Relaxed structures from a DFT study of cyclo[C(CHC)CH(O)CHCHCHCH] adsorbed on Ru(10-11)

They can include metastable forms and reference structures, such as a clean host or a free molecule. Learned potentials proposed many of the starting structures, and made any amorphous part.

A slab (C8H6ORu56), relaxed in rev-vdW-DF2 with the first 28 atoms held:
71
Lattice="9.7555 0 0 -4.8777 9.4871 0 0 0 22.5" pbc="T T F"
Ru 3.493 0 6
Ru 8.371 1.355 6
Ru 3.493 2.711 6
Ru -1.385 4.066 6
Ru 3.493 5.421 6
Ru -1.385 6.777 6
Ru 3.493 8.132 6
Ru 0.866 0 6.343
Ru 5.743 1.355 6.343
Ru 0.866 2.711 6.343
Ru 5.744 4.066 6.343
Ru 0.866 5.421 6.343
Ru 5.744 6.777 6.343
Ru 0.866 8.132 6.343
Ru 7.241 0 8.058
Ru 2.363 1.355 8.058
Ru 7.241 2.711 8.058
Ru 2.363 4.066 8.058
Ru -2.515 5.421 8.058
Ru 2.363 6.777 8.058
Ru -2.515 8.132 8.058
Ru 4.614 0 8.401
Ru -0.264 1.355 8.401
Ru 4.614 2.711 8.401
Ru -0.264 4.066 8.401
Ru 4.614 5.421 8.401
Ru -0.264 6.777 8.401
Ru 4.614 8.132 8.401
Ru 1.237 0.006 10.126
Ru 1.21 2.713 10.139
Ru 6.108 4.074 10.116
Ru 6.113 1.372 10.167
Ru 1.212 5.429 10.152
Ru 6.101 6.789 10.152
Ru 1.226 8.136 10.157
Ru 8.34 0.018 10.458
Ru 3.486 1.352 10.456
Ru 8.345 2.717 10.48
Ru 3.465 4.067 10.484
Ru -1.39 5.452 10.501
Ru 3.461 6.775 10.478
Ru -1.359 8.123 10.513
Ru 0.147 1.368 12.115
Ru 0.106 4.034 12.148
Ru 5.016 5.428 12.126
Ru 5.03 8.14 12.112
Ru 4.983 2.729 12.204
Ru 0.111 6.794 12.222
Ru 0.179 9.479 12.192
Ru 7.185 4.073 12.41
Ru 2.362 5.385 12.413
Ru -2.554 6.767 12.435
Ru -2.554 9.466 12.443
Ru 2.341 2.762 12.49
Ru 2.467 8.027 12.504
Ru 7.328 1.398 12.584
C 3.728 1.558 13.337
C 3.97 0.422 14.156
O -0.156 7.062 14.184
C 0.452 9.443 14.339
C 3.172 8.613 14.534
C 7.743 0.549 14.624
C 6.387 0.965 14.55
C 2.135 7.633 14.596
H -1.734 9.336 14.635
H 4.203 8.307 14.744
C 0.684 8.007 14.834
H 2.397 6.624 14.941
H 6.088 1.931 14.967
H 8.492 1.211 15.066
H 0.437 7.945 15.92

A slab (C8H6ORu56), relaxed in rev-vdW-DF2 with the first 28 atoms held:
71
Lattice="9.7555 0 0 -4.8777 9.4871 0 0 0 22.5" pbc="T T F"
Ru 3.493 0 6
Ru 8.371 1.355 6
Ru 3.493 2.711 6
Ru -1.385 4.066 6
Ru 3.493 5.421 6
Ru -1.385 6.777 6
Ru 3.493 8.132 6
Ru 0.866 0 6.343
Ru 5.743 1.355 6.343
Ru 0.866 2.711 6.343
Ru 5.744 4.066 6.343
Ru 0.866 5.421 6.343
Ru 5.744 6.777 6.343
Ru 0.866 8.132 6.343
Ru 7.241 0 8.058
Ru 2.363 1.355 8.058
Ru 7.241 2.711 8.058
Ru 2.363 4.066 8.058
Ru -2.515 5.421 8.058
Ru 2.363 6.777 8.058
Ru -2.515 8.132 8.058
Ru 4.614 0 8.401
Ru -0.264 1.355 8.401
Ru 4.614 2.711 8.401
Ru -0.264 4.066 8.401
Ru 4.614 5.421 8.401
Ru -0.264 6.777 8.401
Ru 4.614 8.132 8.401
Ru 1.235 0.016 10.124
Ru 6.086 1.353 10.13
Ru 1.216 2.718 10.133
Ru 1.218 5.433 10.15
Ru 1.233 8.132 10.144
Ru 6.102 4.063 10.153
Ru 6.103 6.79 10.167
Ru 3.475 1.353 10.469
Ru 8.341 2.704 10.492
Ru 3.472 4.092 10.487
Ru -1.421 5.405 10.47
Ru 3.503 6.767 10.504
Ru -1.423 8.128 10.467
Ru 3.472 9.48 10.47
Ru 4.979 2.672 12.117
Ru 0.146 4.077 12.123
Ru 0.093 6.77 12.121
Ru 0.143 9.473 12.116
Ru 0.132 1.398 12.158
Ru 4.987 5.378 12.19
Ru 5.014 8.18 12.211
Ru 2.422 0.067 12.406
Ru 2.339 2.721 12.407
Ru 7.239 4.027 12.448
Ru 7.246 1.394 12.492
Ru 2.326 5.4 12.497
Ru -2.465 6.828 12.547
Ru 2.339 8.122 12.545
C 8.452 0.024 13.386
O 2.792 6.732 14.066
C 4.655 9.15 14.234
C 4.701 5.291 14.324
C 5.063 7.755 14.323
C 6.132 5.1 14.386
H 6.495 4.084 14.637
H 4.094 4.436 14.639
C -3.258 7.52 14.576
H 0.411 0.431 14.703
C -2.731 6.205 14.651
C 4.094 6.634 14.689
H -2.671 8.354 14.981
H -1.756 6.008 15.097
H 3.886 6.692 15.782

A slab (C8H6ORu56), relaxed in rev-vdW-DF2 with the first 28 atoms held:
71
Lattice="9.7555 0 0 -4.8777 9.4871 0 0 0 22.5" pbc="T T F"
Ru 3.493 0 6
Ru 8.371 1.355 6
Ru 3.493 2.711 6
Ru -1.385 4.066 6
Ru 3.493 5.421 6
Ru -1.385 6.777 6
Ru 3.493 8.132 6
Ru 0.866 0 6.343
Ru 5.743 1.355 6.343
Ru 0.866 2.711 6.343
Ru 5.744 4.066 6.343
Ru 0.866 5.421 6.343
Ru 5.744 6.777 6.343
Ru 0.866 8.132 6.343
Ru 7.241 0 8.058
Ru 2.363 1.355 8.058
Ru 7.241 2.711 8.058
Ru 2.363 4.066 8.058
Ru -2.515 5.421 8.058
Ru 2.363 6.777 8.058
Ru -2.515 8.132 8.058
Ru 4.614 0 8.401
Ru -0.264 1.355 8.401
Ru 4.614 2.711 8.401
Ru -0.264 4.066 8.401
Ru 4.614 5.421 8.401
Ru -0.264 6.777 8.401
Ru 4.614 8.132 8.401
Ru 6.101 1.354 10.123
Ru 1.209 2.725 10.133
Ru 6.108 4.066 10.141
Ru 1.207 5.434 10.096
Ru 1.221 8.131 10.115
Ru 1.226 0.014 10.153
Ru 6.1 6.781 10.153
Ru 3.468 1.37 10.495
Ru 8.339 2.722 10.479
Ru 3.486 4.097 10.477
Ru -1.423 5.431 10.472
Ru 3.491 6.791 10.54
Ru -1.401 8.147 10.475
Ru 3.471 9.471 10.501
Ru 0.114 1.388 12.134
Ru 0.147 4.077 12.115
Ru 0.19 6.774 12.096
Ru 5.007 8.195 12.149
Ru 0.192 9.478 12.117
Ru 4.988 2.717 12.218
Ru 5 5.455 12.252
Ru 2.397 0.04 12.431
Ru 7.202 1.4 12.416
Ru 7.282 4.034 12.42
Ru 2.353 2.648 12.475
Ru 2.344 5.396 12.517
Ru -2.432 6.806 12.484
Ru 2.378 8.152 12.62
C 3.704 3.882 13.375
C 5.229 8.348 14.291
C 3.515 4.912 14.351
C 5.961 5.574 14.429
C 4.569 5.932 14.39
O 2.899 7.737 14.439
C -3.118 7.967 14.447
C -2.765 6.588 14.601
H -4.748 9.367 14.636
H 6.221 4.541 14.703
C 4.2 7.354 14.818
H -2.394 8.717 14.805
H 2.727 4.883 15.118
H -1.823 6.309 15.077
H 4.203 7.365 15.937

A slab (C8H6ORu56), relaxed in rev-vdW-DF2 with the first 28 atoms held:
71
Lattice="9.7555 0 0 -4.8777 9.4871 0 0 0 22.5" pbc="T T F"
Ru 3.493 0 6
Ru 8.371 1.355 6
Ru 3.493 2.711 6
Ru -1.385 4.066 6
Ru 3.493 5.421 6
Ru -1.385 6.777 6
Ru 3.493 8.132 6
Ru 0.866 0 6.343
Ru 5.743 1.355 6.343
Ru 0.866 2.711 6.343
Ru 5.744 4.066 6.343
Ru 0.866 5.421 6.343
Ru 5.744 6.777 6.343
Ru 0.866 8.132 6.343
Ru 7.241 0 8.058
Ru 2.363 1.355 8.058
Ru 7.241 2.711 8.058
Ru 2.363 4.066 8.058
Ru -2.515 5.421 8.058
Ru 2.363 6.777 8.058
Ru -2.515 8.132 8.058
Ru 4.614 0 8.401
Ru -0.264 1.355 8.401
Ru 4.614 2.711 8.401
Ru -0.264 4.066 8.401
Ru 4.614 5.421 8.401
Ru -0.264 6.777 8.401
Ru 4.614 8.132 8.401
Ru 6.101 1.358 10.148
Ru 1.226 2.715 10.141
Ru 6.107 4.074 10.141
Ru 6.096 6.789 10.136
Ru 1.229 8.141 10.129
Ru 1.233 0.013 10.184
Ru 1.227 5.422 10.155
Ru -1.391 5.412 10.438
Ru 8.377 0.001 10.495
Ru 3.471 1.364 10.483
Ru -1.4 2.729 10.502
Ru 3.485 4.091 10.485
Ru 3.483 6.782 10.478
Ru -1.415 8.16 10.492
Ru 5.033 0.017 12.137
Ru 0.144 1.387 12.146
Ru 4.995 2.687 12.134
Ru 0.144 6.774 12.145
Ru 0.113 4.125 12.238
Ru 5.026 5.423 12.217
Ru 5.014 8.197 12.203
Ru 7.213 1.358 12.42
Ru 2.322 2.746 12.418
Ru 2.357 5.4 12.428
Ru -2.452 6.805 12.419
Ru 2.314 8.138 12.441
Ru 7.253 3.972 12.466
Ru 2.436 0.03 12.572
C -1.254 5.307 13.399
C 3.948 7.555 14.114
C 4.234 6.114 14.204
C 5.605 5.684 14.347
C -1.656 6.277 14.392
H 2.91 7.872 14.423
C 5.004 8.498 14.351
C -3.051 6.673 14.468
O -2.456 9.063 14.489
H 9.578 0.023 14.646
H 3.449 5.468 14.637
H 5.78 4.694 14.784
H -0.914 6.908 14.896
C -3.404 8.101 14.925
H -3.426 8.153 16.037

A slab (C8H6ORu56), relaxed in rev-vdW-DF2 with the first 28 atoms held:
71
Lattice="9.7555 0 0 -4.8777 9.4871 0 0 0 22.5" pbc="T T F"
Ru 3.493 0 6
Ru 8.371 1.355 6
Ru 3.493 2.711 6
Ru -1.385 4.066 6
Ru 3.493 5.421 6
Ru -1.385 6.777 6
Ru 3.493 8.132 6
Ru 0.866 0 6.343
Ru 5.743 1.355 6.343
Ru 0.866 2.711 6.343
Ru 5.744 4.066 6.343
Ru 0.866 5.421 6.343
Ru 5.744 6.777 6.343
Ru 0.866 8.132 6.343
Ru 7.241 0 8.058
Ru 2.363 1.355 8.058
Ru 7.241 2.711 8.058
Ru 2.363 4.066 8.058
Ru -2.515 5.421 8.058
Ru 2.363 6.777 8.058
Ru -2.515 8.132 8.058
Ru 4.614 0 8.401
Ru -0.264 1.355 8.401
Ru 4.614 2.711 8.401
Ru -0.264 4.066 8.401
Ru 4.614 5.421 8.401
Ru -0.264 6.777 8.401
Ru 4.614 8.132 8.401
Ru 1.214 0.004 10.132
Ru 6.087 1.366 10.127
Ru 1.234 2.705 10.127
Ru 6.11 4.073 10.142
Ru 1.221 5.42 10.17
Ru 6.096 6.775 10.15
Ru 1.225 8.146 10.152
Ru 8.339 0.015 10.491
Ru 3.475 1.365 10.467
Ru 8.348 2.726 10.471
Ru 3.457 4.078 10.465
Ru -1.376 5.438 10.507
Ru 3.454 6.801 10.473
Ru -1.407 8.117 10.488
Ru 4.977 0.049 12.122
Ru 5.016 2.729 12.116
Ru 4.971 5.434 12.118
Ru 5.027 8.13 12.123
Ru 0.135 1.326 12.161
Ru 0.132 4.037 12.207
Ru 0.108 6.834 12.193
Ru 2.42 2.657 12.405
Ru 2.361 8.181 12.45
Ru -2.538 9.486 12.405
Ru 7.244 1.323 12.493
Ru 7.213 4.082 12.534
Ru 2.414 5.378 12.546
Ru -2.552 6.806 12.503
C -1.308 2.689 13.384
O -2.093 5.472 14.065
C -0.227 3.053 14.229
C 0.18 4.45 14.317
C -0.185 6.914 14.327
C 1.246 7.105 14.385
C 1.614 4.685 14.572
C 2.139 6 14.649
H -0.792 7.767 14.646
H 1.609 8.122 14.635
H 0.406 2.287 14.703
C -0.79 5.569 14.688
H 2.201 3.852 14.978
H 3.116 6.196 15.093
H -0.998 5.508 15.781
